Relaxed structures from a DFT study of O2 adsorbed on a free monolayer of MoS2

They can include metastable forms and reference structures, such as a clean host or a free molecule. Learned potentials proposed many of the starting structures, and made any amorphous part.

A slab (Mo16O2S32, net moment 2 μB), relaxed in r2SCAN+rVV10 with the first atom held:
50
Lattice="12.6927 0 0 -6.3464 10.9922 0 0 0 20" pbc="T T F"
S 1.587 0.916 5
S 4.76 0.916 5
S 7.933 0.916 5
S 11.107 0.916 4.999
S 0.001 3.664 4.999
S 3.175 3.663 4.999
S 6.347 3.664 5
S 9.52 3.664 5
S -1.586 6.412 5
S 1.587 6.412 4.999
S 4.761 6.412 5
S 7.934 6.412 5
S -3.173 9.16 5
S 0 9.16 5
S 3.173 9.16 4.999
S 6.348 9.16 4.999
Mo 0.001 1.832 6.556
Mo 3.174 1.832 6.555
Mo 6.347 1.832 6.555
Mo 9.52 1.832 6.554
Mo -1.586 4.58 6.554
Mo 1.588 4.58 6.553
Mo 4.761 4.58 6.555
Mo 7.934 4.58 6.556
Mo -3.172 7.328 6.555
Mo 0.001 7.328 6.555
Mo 3.174 7.328 6.554
Mo 6.347 7.328 6.555
Mo -4.759 10.076 6.555
Mo -1.586 10.076 6.555
Mo 1.587 10.076 6.555
Mo 4.761 10.075 6.553
S 1.587 0.916 8.111
S 4.76 0.916 8.111
S 7.934 0.916 8.11
S 11.105 0.914 8.108
S 0.002 3.666 8.108
S 3.173 3.664 8.11
S 6.347 3.664 8.111
S 9.521 3.663 8.111
S -1.586 6.412 8.11
S 1.588 6.412 8.11
S 4.76 6.412 8.11
S 7.934 6.412 8.111
S -3.173 9.16 8.111
S 0.001 9.16 8.11
S 3.174 9.16 8.11
S 6.346 9.16 8.11
O -0.133 1.909 11.149
O -1.177 2.51 11.2

A slab (Mo16O2S32, net moment 2 μB), relaxed in r2SCAN+rVV10 with the first atom held:
50
Lattice="12.6927 0 0 -6.3464 10.9922 0 0 0 20" pbc="T T F"
S 1.587 0.916 5
S 4.761 0.916 5
S 7.934 0.916 5.001
S 11.107 0.916 5.001
S 0.001 3.664 5
S 3.174 3.664 5
S 6.347 3.664 5.001
S 9.519 3.663 5
S -1.586 6.413 4.999
S 1.588 6.412 5
S 4.76 6.412 5.001
S 7.933 6.412 5
S -3.172 9.16 5
S 0.001 9.16 5
S 3.174 9.16 5.001
S 6.346 9.16 5
Mo 0.001 1.832 6.556
Mo 3.174 1.832 6.555
Mo 6.347 1.832 6.556
Mo 9.521 1.832 6.556
Mo -1.587 4.58 6.554
Mo 1.587 4.58 6.555
Mo 4.76 4.58 6.556
Mo 7.933 4.58 6.556
Mo -3.173 7.328 6.555
Mo 0.001 7.328 6.555
Mo 3.174 7.328 6.556
Mo 6.347 7.328 6.556
Mo -4.759 10.075 6.554
Mo -1.586 10.076 6.556
Mo 1.587 10.076 6.556
Mo 4.761 10.076 6.556
S 1.588 0.914 8.109
S 4.76 0.916 8.111
S 7.934 0.916 8.112
S 11.107 0.916 8.112
S -0.001 3.666 8.109
S 3.173 3.664 8.112
S 6.347 3.664 8.111
S 9.521 3.664 8.111
S -1.586 6.412 8.11
S 1.587 6.412 8.111
S 4.76 6.412 8.111
S 7.934 6.412 8.111
S -3.173 9.16 8.11
S 0 9.16 8.111
S 3.174 9.16 8.112
S 6.348 9.16 8.111
O 0.153 1.931 11.164
O 1.193 2.54 11.193

A slab (Mo16O2S32, net moment 2 μB), relaxed in r2SCAN+rVV10 with the first atom held:
50
Lattice="12.6927 0 0 -6.3464 10.9922 0 0 0 20" pbc="T T F"
S 1.59 0.92 5
S 4.763 0.92 5
S 7.936 0.921 4.999
S 11.11 0.92 5
S 0.004 3.668 4.999
S 3.176 3.668 5
S 6.349 3.669 5
S 9.522 3.668 4.999
S -1.583 6.417 4.999
S 1.589 6.417 5
S 4.763 6.416 5
S 7.936 6.417 5
S -3.17 9.165 5
S 0.003 9.164 4.999
S 3.177 9.164 4.999
S 6.35 9.164 5
Mo 0.003 1.836 6.555
Mo 3.176 1.836 6.555
Mo 6.35 1.836 6.555
Mo 9.523 1.836 6.554
Mo -1.583 4.583 6.553
Mo 1.59 4.585 6.555
Mo 4.763 4.584 6.556
Mo 7.936 4.584 6.555
Mo -3.17 7.332 6.555
Mo 0.003 7.332 6.556
Mo 3.176 7.332 6.556
Mo 6.35 7.332 6.555
Mo -4.756 10.08 6.555
Mo -1.583 10.081 6.555
Mo 1.59 10.081 6.553
Mo 4.763 10.08 6.555
S 1.59 0.92 8.111
S 4.763 0.92 8.11
S 7.936 0.92 8.11
S 11.109 0.92 8.11
S 0.003 3.668 8.11
S 3.176 3.668 8.111
S 6.35 3.668 8.11
S 9.523 3.668 8.11
S -1.585 6.414 8.108
S 1.589 6.417 8.112
S 4.763 6.417 8.111
S 7.937 6.416 8.11
S -3.169 9.164 8.111
S 0.004 9.167 8.108
S 3.176 9.165 8.11
S 6.35 9.165 8.111
O -0.152 7.423 11.171
O -1.198 8.021 11.195
